Relaxed structures: Im-3m V(110) on Fd-3m ZnAl2O4(110)

8 cells of V(110) on 1 of ZnAl2O4(110), with [001] along [1-10]; the film is strained by −4.3% and −4.3% in the plane and +5.7% along its normal. The learned potential PET-MAD placed the film on the substrate, for up to three pairs of terminations. DFT then relaxed up to 6 Å on each side of the interface, with the rest of the substrate held and the rest of the film rigid, and the same atoms of each slab alone.

The interface (Al28O56V48Zn14), relaxed in r2SCAN+rVV10:
146
Lattice="5.7 0 0 0 8.0611 0 0 0 46.08" pbc="T T F"
O 2.866 4.608 6.821
O 2.851 1.198 7.304
Al 2.853 3.015 7.352
Zn 2.852 5.989 8.13
Al 1.566 0.882 8.646
O 1.526 2.832 8.578
O 4.173 2.827 8.586
O 1.37 7.19 8.575
O 4.332 7.191 8.578
Al 4.135 0.881 8.651
Zn 5.697 3.913 8.71
O 0.002 0.923 9.636
Al 0.001 7.003 9.779
O 2.848 1.16 9.927
Al 2.848 3.041 10.046
O 2.85 4.896 10.083
O 0 5.151 10.085
Zn 0 1.968 11.349
O 1.558 3.135 11.39
O 4.139 3.135 11.391
Al 1.438 5.068 11.358
Al 4.261 5.068 11.357
O 1.243 6.94 11.362
O 4.456 6.94 11.363
Zn 2.85 7.971 11.429
O 2.85 4.924 12.627
O 0 5.153 12.627
Al 2.85 3.023 12.789
Al 0 7.053 12.789
O 0 0.893 12.951
O 2.85 1.122 12.951
Al 1.425 1.008 14.214
Al 4.275 1.008 14.214
O 1.587 2.908 14.214
O 4.113 2.908 14.214
Zn 0 4.03 14.214
Zn 2.85 6.046 14.214
O 1.263 7.168 14.214
O 4.437 7.168 14.214
O 0 0.893 15.477
O 2.85 1.122 15.477
Al 2.85 3.023 15.639
Al 0 7.053 15.639
O 2.85 4.924 15.801
O 0 5.153 15.801
Zn 2.85 0 17.064
Zn 0 2.015 17.064
O 1.587 3.137 17.064
O 4.113 3.137 17.064
Al 1.425 5.038 17.064
Al 4.275 5.038 17.064
O 1.263 6.939 17.064
O 4.437 6.939 17.064
O 2.85 4.924 18.327
O 0 5.153 18.327
Al 2.85 3.023 18.489
Al 0 7.053 18.489
O 0 0.893 18.651
O 2.85 1.122 18.651
Al 1.425 1.008 19.914
Al 4.275 1.008 19.914
O 1.587 2.908 19.914
O 4.113 2.908 19.914
Zn 0 4.03 19.914
Zn 2.85 6.046 19.914
O 1.263 7.168 19.914
O 4.437 7.168 19.914
O 0 0.893 21.177
O 2.85 1.122 21.177
Al 2.85 3.023 21.339
Al 0 7.053 21.339
O 2.85 4.924 21.501
O 0 5.153 21.501
O 1.578 3.126 22.717
O 4.122 3.126 22.716
Zn 2.85 8.011 22.717
Zn 0 2.008 22.771
Al 1.408 5.035 22.786
Al 4.292 5.036 22.786
O 1.252 6.932 22.795
O 4.448 6.932 22.795
O 2.85 4.917 24.009
Al 2.85 2.996 24.071
O 0 5.124 24.109
O 2.85 1.078 24.316
Al 0 7.001 24.289
O 0 0.896 24.381
O 1.576 2.9 25.442
O 4.124 2.9 25.441
Al 1.436 1.015 25.54
Al 4.264 1.015 25.539
Zn 2.85 6.182 25.472
O 1.258 7.231 25.676
O 4.442 7.232 25.676
Zn 0 4.117 26.04
Al 2.85 3.27 26.689
O 2.851 1.108 26.936
O 2.852 5.066 27.085
V 0.004 6.84 27.609
V 1.409 0.476 28.331
V 4.297 0.476 28.33
V 0.002 2.502 28.497
V 1.381 4.508 28.502
V 4.322 4.506 28.502
V 2.852 6.487 28.516
V 2.852 2.308 28.869
V 0.004 0.431 30.6
V 1.41 6.499 30.565
V 4.298 6.499 30.565
V 2.854 0.371 30.687
V 1.402 2.442 30.744
V 4.303 2.441 30.743
V 0.003 4.465 30.676
V 2.853 4.51 30.693
V 0.004 6.494 32.828
V 1.422 0.411 32.897
V 4.286 0.411 32.897
V 0.004 2.442 32.886
V 2.854 2.447 32.924
V 1.427 4.492 32.896
V 4.28 4.492 32.896
V 2.854 6.492 32.89
V 0.004 0.434 35.136
V 2.854 0.434 35.136
V 1.429 2.449 35.136
V 4.279 2.449 35.136
V 0.004 4.464 35.136
V 2.854 4.464 35.136
V 1.429 6.479 35.136
V 4.279 6.479 35.136
V 1.428 0.433 37.354
V 4.278 0.433 37.354
V 0.003 2.448 37.354
V 2.853 2.448 37.354
V 1.428 4.464 37.354
V 4.278 4.464 37.354
V 0.003 6.479 37.354
V 2.853 6.479 37.354
V 2.848 0.428 39.456
V 5.698 0.428 39.456
V 1.423 2.443 39.456
V 4.273 2.443 39.456
V 2.848 4.458 39.456
V 5.698 4.458 39.456
V 1.423 6.474 39.456
V 4.273 6.474 39.456

The strained slab of Im-3m V(110) alone (V48), relaxed in r2SCAN+rVV10:
48
Lattice="5.7 0 0 0 8.0611 0 0 0 24" pbc="T T F"
V 1.437 0.284 6.511
V 4.287 0.283 6.511
V 0.013 2.299 6.511
V 2.862 2.3 6.511
V 1.438 4.315 6.511
V 4.287 4.313 6.511
V 0.012 6.328 6.511
V 2.862 6.329 6.511
V 0.013 0.283 8.646
V 2.862 0.284 8.646
V 1.438 2.299 8.646
V 4.288 2.299 8.646
V 0.013 4.314 8.647
V 2.863 4.314 8.647
V 1.438 6.329 8.646
V 4.288 6.329 8.646
V 1.438 0.284 10.855
V 4.288 0.284 10.855
V 0.013 2.299 10.855
V 2.863 2.299 10.855
V 1.438 4.314 10.855
V 4.288 4.314 10.856
V 0.013 6.329 10.855
V 2.863 6.33 10.855
V 0.014 0.284 13.105
V 2.864 0.284 13.105
V 1.439 2.299 13.105
V 4.289 2.299 13.105
V 0.014 4.315 13.105
V 2.864 4.315 13.105
V 1.439 6.33 13.105
V 4.289 6.33 13.105
V 1.438 0.284 15.324
V 4.288 0.284 15.324
V 0.013 2.299 15.324
V 2.863 2.299 15.324
V 1.438 4.314 15.324
V 4.288 4.314 15.324
V 0.013 6.329 15.324
V 2.863 6.329 15.324
V 0.008 0.278 17.426
V 2.858 0.278 17.426
V 1.433 2.294 17.426
V 4.283 2.294 17.426
V 0.008 4.309 17.426
V 2.858 4.309 17.426
V 1.433 6.324 17.426
V 4.283 6.324 17.426
